Relaxed structures: Fm-3m Fe3Si(110) on P6/mmm LaCu2(10-10)

3 cells of Fe3Si(110) on 4 of LaCu2(10-10), with [1-10] along [0001]; the film is strained by +1.8% and −3.0% in the plane and +0.6% along its normal. The learned potential PET-MAD placed the film on the substrate, for up to three pairs of terminations. DFT then relaxed up to 6 Å on each side of the interface, with the rest of the substrate held and the rest of the film rigid, and the same atoms of each slab alone.

The interface (32 Cu, 54 Fe, 16 La and 18 Si atoms), relaxed in r2SCAN+rVV10:
120
Lattice="3.848 0 0 0 17.1333 0 0 0 38.4" pbc="T T F"
La 0.004 4.275 7.083
La 0.004 8.559 7.083
La 0.004 12.842 7.083
La 0.004 17.125 7.083
Cu 1.929 2.136 8.003
Cu 1.929 6.419 8.003
Cu 1.929 10.703 8.003
Cu 1.929 14.986 8.003
Cu 1.929 4.28 9.286
Cu 1.929 8.563 9.286
Cu 1.929 12.846 9.286
Cu 1.929 17.13 9.286
La 3.843 2.135 10.565
La 3.843 6.419 10.565
La 3.843 10.702 10.565
La 3.843 14.985 10.565
Cu 1.924 0 11.764
Cu 1.924 4.283 11.764
Cu 1.924 8.567 11.764
Cu 1.924 12.85 11.764
Cu 1.924 2.142 13
Cu 1.924 6.425 13
Cu 1.924 10.708 13
Cu 1.924 14.992 13
La 0 0 14.237
La 0 4.283 14.237
La 0 8.567 14.237
La 0 12.85 14.237
Cu 1.924 2.274 15.468
Cu 1.924 6.291 15.467
Cu 1.923 10.847 15.464
Cu 1.924 14.863 15.472
Cu 1.924 0.002 16.605
Cu 1.923 8.569 16.566
Cu 1.924 4.299 17.223
Cu 1.924 12.843 17.224
La 0 1.89 17.734
La 3.847 6.741 17.743
La 3.846 10.404 17.73
La 3.848 15.258 17.748
Cu 1.924 0.014 19.246
Cu 1.922 8.577 19.286
Cu 3.847 4.295 19.42
Cu 1.923 5.665 19.449
Cu 3.846 12.835 19.419
Cu 1.923 2.889 19.509
Cu 1.922 11.461 19.451
Cu 1.922 14.236 19.507
Fe 1.919 1.341 21.332
Fe 1.919 7.138 21.302
Fe 3.843 8.567 21.337
Fe 1.919 9.996 21.308
Fe 1.919 15.793 21.325
Si 3.844 0 21.359
Fe 3.843 2.771 21.412
Fe 1.919 4.303 21.434
Si 3.843 5.779 21.427
Si 3.843 11.355 21.428
Fe 1.919 12.829 21.434
Fe 3.844 14.361 21.41
Fe 3.842 4.261 23.344
Si 1.918 8.565 23.306
Fe 3.842 12.873 23.345
Fe 1.919 -0.002 23.384
Fe 3.843 1.421 23.37
Si 1.919 2.805 23.364
Fe 1.919 5.739 23.374
Fe 3.842 7.175 23.363
Fe 3.842 9.958 23.365
Fe 1.919 11.395 23.376
Si 1.919 14.328 23.361
Fe 3.842 15.711 23.369
Si 3.842 -0.001 25.342
Fe 3.842 2.857 25.347
Fe 1.918 4.293 25.335
Si 3.842 5.708 25.326
Fe 1.918 7.139 25.341
Fe 1.918 9.994 25.341
Si 3.842 11.425 25.327
Fe 1.918 12.84 25.335
Fe 3.842 14.276 25.347
Fe 1.918 1.418 25.354
Fe 3.842 8.566 25.351
Fe 1.918 15.714 25.354
Fe 1.918 0 27.329
Fe 3.842 1.427 27.329
Si 1.918 2.855 27.329
Fe 3.842 4.283 27.329
Fe 1.918 5.711 27.329
Fe 3.842 7.138 27.329
Si 1.918 8.566 27.329
Fe 3.842 9.994 27.329
Fe 1.918 11.422 27.329
Fe 3.842 12.85 27.329
Si 1.918 14.277 27.329
Fe 3.842 15.705 27.329
Si 3.842 0 29.324
Fe 1.918 1.427 29.324
Fe 3.842 2.855 29.324
Fe 1.918 4.283 29.324
Si 3.842 5.711 29.324
Fe 1.918 7.138 29.324
Fe 3.842 8.566 29.324
Fe 1.918 9.994 29.324
Si 3.842 11.422 29.324
Fe 1.918 12.85 29.324
Fe 3.842 14.277 29.324
Fe 1.918 15.705 29.324
Fe 1.918 0 31.32
Fe 3.842 1.427 31.32
Si 1.918 2.855 31.32
Fe 3.842 4.283 31.32
Fe 1.918 5.711 31.32
Fe 3.842 7.138 31.32
Si 1.918 8.566 31.32
Fe 3.842 9.994 31.32
Fe 1.918 11.422 31.32
Fe 3.842 12.85 31.32
Si 1.918 14.277 31.32
Fe 3.842 15.705 31.32

The strained slab of Fm-3m Fe3Si(110) alone (54 Fe and 18 Si atoms), relaxed in r2SCAN+rVV10:
72
Lattice="3.848 0 0 0 17.1333 0 0 0 23.04" pbc="T T F"
Fe 1.92 1.397 6.468
Fe 1.92 4.315 6.467
Fe 1.92 7.109 6.468
Fe 1.92 10.026 6.467
Fe 1.92 12.82 6.468
Fe 1.92 15.737 6.467
Si 3.844 0.001 6.591
Fe 3.844 2.856 6.628
Si 3.844 5.712 6.591
Fe 3.844 8.567 6.628
Si 3.844 11.423 6.591
Fe 3.844 14.278 6.628
Fe 1.921 0 8.541
Fe 3.845 1.442 8.54
Si 1.921 2.856 8.529
Fe 3.845 4.271 8.54
Fe 1.921 5.712 8.541
Fe 3.845 7.153 8.54
Si 1.921 8.567 8.529
Fe 3.845 9.982 8.54
Fe 1.921 11.423 8.541
Fe 3.845 12.864 8.54
Si 1.921 14.278 8.529
Fe 3.845 15.693 8.54
Si 3.845 0 10.504
Fe 1.921 1.422 10.535
Fe 3.845 2.856 10.53
Fe 1.921 4.29 10.535
Si 3.845 5.712 10.504
Fe 1.921 7.133 10.535
Fe 3.845 8.567 10.53
Fe 1.921 10.001 10.535
Si 3.845 11.423 10.504
Fe 1.921 12.844 10.535
Fe 3.845 14.278 10.53
Fe 1.921 15.712 10.535
Fe 1.921 0 12.518
Fe 3.845 1.428 12.518
Si 1.921 2.856 12.518
Fe 3.845 4.284 12.518
Fe 1.921 5.711 12.518
Fe 3.845 7.139 12.518
Si 1.921 8.567 12.518
Fe 3.845 9.995 12.518
Fe 1.921 11.422 12.518
Fe 3.845 12.85 12.518
Si 1.921 14.278 12.518
Fe 3.845 15.706 12.518
Si 3.845 0 14.513
Fe 1.921 1.428 14.513
Fe 3.845 2.856 14.513
Fe 1.921 4.284 14.513
Si 3.845 5.711 14.513
Fe 1.921 7.139 14.513
Fe 3.845 8.567 14.513
Fe 1.921 9.995 14.513
Si 3.845 11.422 14.513
Fe 1.921 12.85 14.513
Fe 3.845 14.278 14.513
Fe 1.921 15.706 14.513
Fe 1.921 0 16.508
Fe 3.845 1.428 16.508
Si 1.921 2.856 16.508
Fe 3.845 4.284 16.508
Fe 1.921 5.711 16.508
Fe 3.845 7.139 16.508
Si 1.921 8.567 16.508
Fe 3.845 9.995 16.508
Fe 1.921 11.422 16.508
Fe 3.845 12.85 16.508
Si 1.921 14.278 16.508
Fe 3.845 15.706 16.508

The interface (32 Cu, 54 Fe, 16 La and 18 Si atoms), relaxed in r2SCAN+rVV10:
120
Lattice="3.848 0 0 0 17.1333 0 0 0 38.4" pbc="T T F"
Cu 1.919 4.272 6.568
Cu 1.919 8.556 6.568
Cu 1.919 12.839 6.568
Cu 1.919 17.122 6.568
La 3.845 2.132 7.706
La 3.845 6.416 7.706
La 3.845 10.699 7.706
La 3.845 14.982 7.706
Cu 1.927 -0.001 8.947
Cu 1.927 4.283 8.947
Cu 1.927 8.566 8.947
Cu 1.927 12.849 8.947
Cu 1.925 2.142 10.135
Cu 1.925 6.426 10.135
Cu 1.925 10.709 10.135
Cu 1.925 14.992 10.135
La 0 0 11.377
La 0 4.283 11.377
La 0 8.567 11.377
La 0 12.85 11.377
Cu 1.924 2.142 12.614
Cu 1.924 6.425 12.614
Cu 1.924 10.708 12.614
Cu 1.924 14.992 12.614
Cu 1.924 0 13.85
Cu 1.924 4.283 13.85
Cu 1.924 8.567 13.85
Cu 1.924 12.85 13.85
La 0 2.157 15.067
La 3.848 6.413 15.067
La 0 10.738 15.081
La 0 14.966 15.082
Cu 1.923 0 16.308
Cu 1.924 4.287 16.341
Cu 1.924 8.573 16.307
Cu 1.923 12.854 16.355
Cu 1.923 2.179 17.51
Cu 1.924 6.395 17.511
Cu 1.924 10.738 17.531
Cu 1.922 14.97 17.532
La 3.846 0.014 18.766
La 0.001 8.565 18.766
La 0 4.289 19.018
La 3.847 12.856 19.062
Cu 1.923 1.868 19.867
Cu 1.925 6.713 19.867
Cu 1.924 10.391 19.903
Cu 1.922 15.322 19.903
Fe 1.92 0.041 21.713
Fe 1.921 8.541 21.713
Fe 3.845 10.066 21.824
Fe 3.844 15.649 21.824
Si 3.844 1.499 21.861
Fe 1.92 2.909 21.901
Fe 1.92 5.674 21.901
Si 3.844 7.084 21.861
Fe 1.92 11.557 21.888
Fe 1.92 14.158 21.888
Fe 3.844 4.291 22.038
Si 3.844 12.858 22.112
Fe 3.844 8.598 23.793
Si 1.92 9.982 23.825
Si 1.92 15.734 23.825
Fe 3.844 17.118 23.792
Fe 1.92 1.405 23.856
Fe 3.844 2.851 23.907
Si 1.92 4.291 23.923
Fe 3.844 5.732 23.907
Fe 1.92 7.178 23.856
Fe 3.844 11.378 23.911
Fe 3.844 14.337 23.912
Fe 1.92 12.858 23.952
Fe 1.92 0.014 25.843
Si 3.844 1.402 25.829
Si 3.844 7.181 25.829
Fe 1.92 8.569 25.843
Fe 1.92 2.838 25.86
Fe 3.844 4.291 25.876
Fe 1.92 5.744 25.86
Fe 3.844 9.975 25.855
Fe 1.92 11.415 25.872
Si 3.844 12.858 25.855
Fe 1.92 14.3 25.872
Fe 3.844 15.741 25.855
Fe 3.844 0.008 27.843
Fe 1.92 1.436 27.843
Fe 3.844 2.863 27.843
Si 1.92 4.291 27.843
Fe 3.844 5.719 27.843
Fe 1.92 7.147 27.843
Fe 3.844 8.575 27.843
Si 1.92 10.002 27.843
Fe 3.844 11.43 27.843
Fe 1.92 12.858 27.843
Fe 3.844 14.286 27.843
Si 1.92 15.713 27.843
Fe 1.92 0.008 29.838
Si 3.844 1.436 29.838
Fe 1.92 2.863 29.838
Fe 3.844 4.291 29.838
Fe 1.92 5.719 29.838
Si 3.844 7.147 29.838
Fe 1.92 8.575 29.838
Fe 3.844 10.002 29.838
Fe 1.92 11.43 29.838
Si 3.844 12.858 29.838
Fe 1.92 14.286 29.838
Fe 3.844 15.713 29.838
Fe 3.844 0.008 31.833
Fe 1.92 1.436 31.833
Fe 3.844 2.863 31.833
Si 1.92 4.291 31.833
Fe 3.844 5.719 31.833
Fe 1.92 7.147 31.833
Fe 3.844 8.575 31.833
Si 1.92 10.002 31.833
Fe 3.844 11.43 31.833
Fe 1.92 12.858 31.833
Fe 3.844 14.286 31.833
Si 1.92 15.713 31.833

The interface (32 Cu, 54 Fe, 16 La and 18 Si atoms), relaxed in r2SCAN+rVV10:
120
Lattice="3.848 0 0 0 17.1333 0 0 0 40.32" pbc="T T F"
Cu 1.926 2.134 7.44
Cu 1.926 6.417 7.44
Cu 1.926 10.701 7.44
Cu 1.926 14.984 7.44
Cu 1.924 4.275 8.488
Cu 1.924 8.558 8.488
Cu 1.924 12.842 8.488
Cu 1.924 17.125 8.488
La 0.001 2.139 9.707
La 0.001 6.422 9.707
La 0.001 10.705 9.707
La 0.001 14.989 9.707
Cu 1.923 -0.001 10.94
Cu 1.923 4.282 10.94
Cu 1.923 8.566 10.94
Cu 1.923 12.849 10.94
Cu 1.924 2.142 12.163
Cu 1.924 6.425 12.163
Cu 1.924 10.708 12.163
Cu 1.924 14.992 12.163
La 0 0 13.4
La 0 4.283 13.4
La 0 8.567 13.4
La 0 12.85 13.4
Cu 1.924 2.142 14.636
Cu 1.924 6.425 14.636
Cu 1.924 10.708 14.636
Cu 1.924 14.992 14.636
Cu 1.925 4.257 15.846
Cu 1.925 8.593 15.846
Cu 1.925 0.033 15.855
Cu 1.925 12.818 15.852
La 0.003 6.424 17.014
La 0.002 14.993 16.98
La 0.002 2.144 17.168
La 0.002 10.707 17.166
Cu 1.927 0.103 18.283
Cu 1.928 4.218 18.267
Cu 1.928 8.631 18.266
Cu 1.927 12.753 18.277
Cu 1.927 14.992 19.277
Cu 1.93 6.425 19.37
La 0.007 4.422 20.541
La 0.007 8.427 20.54
La 0.003 13.021 20.542
La 0.004 16.959 20.544
Cu 1.931 2.12 20.887
Cu 1.931 10.725 20.895
Fe 0.013 2.13 22.829
Fe 1.938 6.423 22.831
Fe 0.014 10.717 22.831
Si 1.939 14.99 22.884
Fe 1.939 0.661 23.029
Si 1.937 3.552 23.037
Si 1.937 9.293 23.038
Fe 1.938 12.187 23.03
Fe 0.013 5.033 23.143
Fe 0.013 7.811 23.144
Fe 0.015 13.684 23.132
Fe 0.015 16.296 23.133
Si 0.018 0.755 24.973
Fe 1.942 2.12 24.977
Fe 0.018 3.521 24.995
Fe 1.943 5.017 24.964
Fe 1.943 7.829 24.965
Fe 0.018 9.325 24.996
Fe 1.942 10.726 24.977
Si 0.018 12.092 24.974
Fe 1.942 13.558 25.004
Fe 1.942 16.423 25.004
Si 0.019 6.422 25.071
Fe 0.019 14.99 25.119
Fe 1.943 0.726 26.986
Fe 0.019 2.146 26.985
Si 1.943 3.559 26.959
Fe 0.019 4.968 26.977
Fe 1.943 6.423 26.981
Fe 0.019 7.878 26.977
Si 1.943 9.287 26.96
Fe 0.019 10.7 26.985
Fe 1.943 12.12 26.986
Fe 0.019 13.543 27
Si 1.943 14.99 26.983
Fe 0.019 16.437 27
Si 0.019 0.712 28.966
Fe 1.943 2.14 28.966
Fe 0.019 3.568 28.966
Fe 1.943 4.995 28.966
Si 0.019 6.423 28.966
Fe 1.943 7.851 28.966
Fe 0.019 9.279 28.966
Fe 1.943 10.707 28.966
Si 0.019 12.134 28.966
Fe 1.943 13.562 28.966
Fe 0.019 14.99 28.966
Fe 1.943 16.418 28.966
Fe 1.943 0.712 30.962
Fe 0.019 2.14 30.962
Si 1.943 3.568 30.962
Fe 0.019 4.995 30.962
Fe 1.943 6.423 30.962
Fe 0.019 7.851 30.962
Si 1.943 9.279 30.962
Fe 0.019 10.707 30.962
Fe 1.943 12.134 30.962
Fe 0.019 13.562 30.962
Si 1.943 14.99 30.962
Fe 0.019 16.418 30.962
Si 0.019 0.712 32.957
Fe 1.943 2.14 32.957
Fe 0.019 3.568 32.957
Fe 1.943 4.995 32.957
Si 0.019 6.423 32.957
Fe 1.943 7.851 32.957
Fe 0.019 9.279 32.957
Fe 1.943 10.707 32.957
Si 0.019 12.134 32.957
Fe 1.943 13.562 32.957
Fe 0.019 14.99 32.957
Fe 1.943 16.418 32.957
